Relaxed structures: KVH3

In KVH3, one V atom in 8 was replaced by Cr or Mo. All runs used one cell of 40 atoms, in which the atoms and the lattice relaxed.

KVH3 (Pm-3m), spin-polarized, relaxed in r2SCAN (VASP):
{"group": "Pm-3m", "cell": {"a": 3.885}, "sites": [["H", "3c", 0, 0.5, 0.5], ["K", "1a", 0, 0, 0], ["V", "1b", 0.5, 0.5, 0.5]]}

Cr substituting for V in KVH3 (Pm-3m), 1 in 8, spin-polarized, relaxed in r2SCAN (VASP):
{"group": "Pm-3m", "cell": {"a": 7.772}, "sites": [["Cr", "1a", 0, 0, 0], ["H", "6e", 0, 0, 0.2493], ["H", "6f", 0.25, 0.5, 0.5], ["H", "12h", 0, 0.2502, 0.5], ["K", "8g", 0.2499, 0.2499, 0.2499], ["V", "1b", 0.5, 0.5, 0.5], ["V", "3c", 0, 0.5, 0.5], ["V", "3d", 0, 0, 0.5]]}

Cr substituting for V in KVH3 (Pm-3m), 1 in 8, spin-polarized, relaxed in PBE (VASP):
{"group": "Pm-3m", "cell": {"a": 7.79}, "sites": [["Cr", "1a", 0, 0, 0], ["H", "6e", 0, 0, 0.2495], ["H", "6f", 0.25, 0.5, 0.5], ["H", "12h", 0, 0.2502, 0.5], ["K", "8g", 0.2499, 0.2499, 0.2499], ["V", "1b", 0.5, 0.5, 0.5], ["V", "3c", 0, 0.5, 0.5], ["V", "3d", 0, 0, 0.5]]}

Mo substituting for V in KVH3 (Pm-3m), 1 in 8, spin-polarized, relaxed in r2SCAN (VASP):
{"group": "Pm-3m", "cell": {"a": 7.775}, "sites": [["H", "6e", 0, 0, 0.2479], ["H", "6f", 0.25, 0.5, 0.5], ["H", "12h", 0, 0.2498, 0.5], ["K", "8g", 0.251, 0.251, 0.251], ["Mo", "1a", 0, 0, 0], ["V", "1b", 0.5, 0.5, 0.5], ["V", "3c", 0, 0.5, 0.5], ["V", "3d", 0, 0, 0.5]]}

Mo substituting for V in KVH3 (Pm-3m), 1 in 8, spin-polarized, relaxed in PBE (VASP):
{"group": "Pm-3m", "cell": {"a": 7.791}, "sites": [["H", "6e", 0, 0, 0.2487], ["H", "6f", 0.2499, 0.5, 0.5], ["H", "12h", 0, 0.2497, 0.5], ["K", "8g", 0.251, 0.251, 0.251], ["Mo", "1a", 0, 0, 0], ["V", "1b", 0.5, 0.5, 0.5], ["V", "3c", 0, 0.5, 0.5], ["V", "3d", 0, 0, 0.5]]}
